Relaxed structures: Fm-3m Ir2P(100) on Fd-3m HfMo2(100)

2 cells of Ir2P(100) on 1 of HfMo2(100), with [010] along [011]; the film is strained by −3.7% and −3.7% in the plane and +1.2% along its normal. The learned potential PET-MAD placed the film on the substrate, for up to three pairs of terminations. DFT then relaxed up to 6 Å on each side of the interface, with the rest of the substrate held and the rest of the film rigid, and the same atoms of each slab alone.

The interface (7 Hf, 20 Ir, 14 Mo and 10 P atoms), relaxed in r2SCAN+rVV10:
51
Lattice="5.3282 0 0 0 5.3282 0 0 0 40.32" pbc="T T F"
Mo 2.673 1.129 7.192
Mo 2.672 4.164 7.171
Hf 0.011 0.002 8.046
Mo 1.333 2.67 8.902
Mo 4.009 2.666 8.905
Hf 2.67 5.327 9.889
Mo 0.003 1.328 10.78
Mo 0.003 3.996 10.786
Hf 2.665 2.665 11.73
Mo 1.332 0 12.666
Mo 3.996 0 12.666
Hf 0 2.664 13.607
Mo 2.671 1.336 14.546
Mo 2.663 4.008 14.533
Hf 0.01 0.003 15.504
Mo 1.343 2.665 16.416
Mo 4.037 2.66 16.374
Hf 2.676 0.06 17.348
Mo 0.031 3.995 18.31
Mo 0.072 1.292 18.457
Hf 2.782 2.78 18.919
Ir 3.797 5.239 20.129
Ir 1.171 4.539 20.572
Ir 1.683 1.714 20.92
Ir 4.529 2.681 20.851
P 5.152 0.736 22.055
P 2.645 3.496 22.112
Ir 1.236 4.833 23.478
Ir 3.903 4.82 23.538
Ir 1.324 2.159 23.601
Ir 3.996 2.169 23.565
P 2.616 0.823 24.962
P 5.295 3.504 24.96
Ir 1.291 2.16 26.377
Ir 3.955 2.16 26.377
Ir 1.291 4.824 26.377
Ir 3.955 4.824 26.377
P 5.287 0.828 27.777
P 2.623 3.492 27.777
Ir 1.291 2.158 29.156
Ir 3.955 2.158 29.157
Ir 1.291 4.822 29.157
Ir 3.955 4.822 29.156
P 2.624 0.827 30.586
P 5.288 3.491 30.586
Ir 1.292 2.157 31.972
Ir 3.955 2.157 31.971
Ir 1.291 4.821 31.971
Ir 3.956 4.821 31.972
P 5.287 0.824 33.317
P 2.622 3.489 33.317

The strained slab of Fm-3m Ir2P(100) alone (20 Ir and 10 P atoms), relaxed in r2SCAN+rVV10:
30
Lattice="5.3282 0 0 0 5.3282 0 0 0 25.6" pbc="T T F"
Ir 1.639 1.801 6.513
Ir 4.303 2.512 6.513
Ir 0.928 4.465 6.513
Ir 3.592 5.176 6.513
P 5.279 0.825 7.797
P 2.615 3.489 7.797
Ir 1.325 2.115 9.267
Ir 3.989 2.199 9.268
Ir 1.24 4.779 9.268
Ir 3.904 4.863 9.268
P 2.614 0.825 10.676
P 5.279 3.489 10.676
Ir 1.282 2.157 12.073
Ir 3.946 2.157 12.073
Ir 1.282 4.821 12.073
Ir 3.946 4.821 12.073
P 5.279 0.825 13.473
P 2.614 3.489 13.473
Ir 1.282 2.155 14.852
Ir 3.947 2.156 14.852
Ir 1.283 4.82 14.852
Ir 3.946 4.82 14.852
P 2.616 0.824 16.282
P 5.28 3.488 16.282
Ir 1.284 2.154 17.668
Ir 3.947 2.154 17.667
Ir 1.283 4.818 17.667
Ir 3.948 4.818 17.668
P 5.278 0.822 19.012
P 2.614 3.486 19.012

The interface (7 Hf, 20 Ir, 14 Mo and 10 P atoms), relaxed in r2SCAN+rVV10:
51
Lattice="5.3282 0 0 0 5.3282 0 0 0 40.32" pbc="T T F"
Hf 0.024 2.668 7.072
Mo 2.662 1.257 7.816
Mo 2.671 4.07 7.817
Hf 0.009 0.003 8.741
Mo 1.336 2.664 9.66
Mo 4.005 2.664 9.655
Hf 2.667 0.001 10.577
Mo 0.001 1.327 11.516
Mo 0.001 3.995 11.515
Hf 2.664 2.664 12.449
Mo 1.332 0 13.391
Mo 3.996 0 13.391
Hf 0 2.662 14.312
Mo 2.663 1.322 15.275
Mo 2.663 3.996 15.263
Hf 5.327 5.327 16.191
Mo 1.355 2.651 17.12
Mo 3.969 2.651 17.121
Hf 2.663 5.301 18.196
Mo 5.326 4.007 18.873
Mo 5.327 1.305 18.957
Ir 3.975 0.001 20.734
Ir 1.376 2.657 20.722
Ir 3.93 2.664 20.701
Ir 1.348 5.32 20.727
P 5.316 3.932 22.11
P 2.655 1.268 22.222
Ir 1.315 2.613 23.57
Ir 3.99 2.617 23.566
Ir 1.316 5.265 23.579
Ir 3.992 5.269 23.582
P 5.317 1.273 24.988
P 2.653 3.943 24.985
Ir 1.321 2.607 26.398
Ir 3.985 2.607 26.398
Ir 1.321 5.271 26.398
Ir 3.985 5.271 26.398
P 2.653 1.275 27.798
P 5.317 3.939 27.798
Ir 1.321 2.606 29.178
Ir 3.985 2.606 29.177
Ir 1.321 5.27 29.177
Ir 3.985 5.27 29.178
P 5.318 1.274 30.607
P 2.654 3.938 30.607
Ir 1.321 2.604 31.992
Ir 3.986 2.604 31.993
Ir 1.322 5.268 31.993
Ir 3.985 5.269 31.992
P 2.652 1.272 33.338
P 5.317 3.936 33.338

The interface (7 Hf, 20 Ir, 14 Mo and 10 P atoms), relaxed in r2SCAN+rVV10:
51
Lattice="5.3282 0 0 0 5.3282 0 0 0 40.32" pbc="T T F"
Mo 2.658 1.357 7
Hf 0.003 0.067 7.769
Mo 3.989 2.65 8.51
Mo 1.343 2.651 8.513
Hf 2.667 0.009 9.482
Mo 0.002 1.338 10.443
Mo 0.002 3.992 10.371
Hf 2.663 2.676 11.351
Mo 1.332 0 12.277
Mo 3.996 0 12.277
Hf 0 2.664 13.219
Mo 2.662 1.348 14.142
Mo 2.663 3.977 14.123
Hf 5.325 5.317 15.111
Mo 1.277 2.653 16.069
Mo 4.044 2.653 16.07
Hf 2.66 5.312 16.668
Mo 5.322 4.148 18.137
Mo 5.319 1.157 18.176
Hf 2.656 2.655 18.649
Mo 2.655 5.319 19.201
Ir 1.273 1.343 20.801
Ir 4.034 1.341 20.807
Ir 1.275 3.966 20.804
Ir 4.037 3.963 20.799
P 2.654 2.657 22.216
P 5.319 5.32 22.293
Ir 1.327 1.331 23.661
Ir 3.979 1.328 23.663
Ir 1.329 3.984 23.663
Ir 3.981 3.982 23.661
P 5.318 2.656 25.076
P 2.654 5.32 25.083
Ir 1.322 1.324 26.494
Ir 3.986 1.324 26.494
Ir 1.322 3.988 26.494
Ir 3.986 3.988 26.494
P 2.654 2.656 27.894
P 5.318 5.32 27.894
Ir 1.322 1.322 29.274
Ir 3.986 1.323 29.274
Ir 1.322 3.987 29.274
Ir 3.986 3.986 29.274
P 5.319 2.655 30.703
P 2.655 5.319 30.703
Ir 1.323 1.321 32.089
Ir 3.986 1.321 32.088
Ir 1.322 3.985 32.088
Ir 3.987 3.985 32.089
P 2.654 2.653 33.434
P 5.318 5.317 33.434
